Relaxed surfaces of Ir2Co (P63mc)

Miller indices refer to the conventional cell with roughly a = 2.7 Å, c = 12.8 Å. A slab's termination, or an adsorbate's site, needn't be the most stable one. Unless it was free, the lattice is the bulk crystal's, which may come from another functional.

A (0001) slab (2 Co and 4 Ir atoms, net moment 0.3 μB), relaxed in r2SCAN with the first 2 atoms held:
6
Lattice="2.6828 0 0 -1.3414 2.3234 0 0 0 24.8584" pbc="T T F"
Ir 0 1.549 11.295
Ir 0 0 13.563
Ir 0 0 7.182
Co 1.341 0.774 9.204
Co 0 1.549 15.664
Ir 1.341 0.774 17.696

A (10-10) slab (10 Co and 20 Ir atoms), relaxed in r2SCAN:
30
Lattice="2.6828 0 0 0 12.8067 0 0 0 25.9369" pbc="T T F"
Ir 0 12.779 7.317
Co 1.341 2.062 8.115
Ir 1.341 10.581 8.055
Ir 0 4.178 8.71
Co 0 8.495 8.869
Ir 1.341 6.395 9.39
Ir 1.341 0.035 9.571
Co 0 2.081 10.271
Ir 0 10.556 10.33
Ir 1.341 4.14 10.981
Co 1.341 8.476 11.004
Ir 0 6.422 11.723
Ir 0 0.019 11.888
Co 1.341 2.078 12.598
Ir 1.341 10.55 12.645
Ir 0 4.146 13.292
Co 0 8.482 13.339
Ir 1.341 6.423 14.049
Ir 1.341 0.018 14.214
Co 0 2.072 14.933
Ir 0 10.543 14.955
Ir 1.341 4.153 15.607
Co 1.341 8.484 15.666
Ir 0 6.438 16.366
Ir 0 12.798 16.547
Co 1.341 2.092 17.068
Ir 1.341 10.581 17.227
Co 0 8.465 17.822
Ir 0 4.177 17.882
Ir 1.341 6.376 18.62
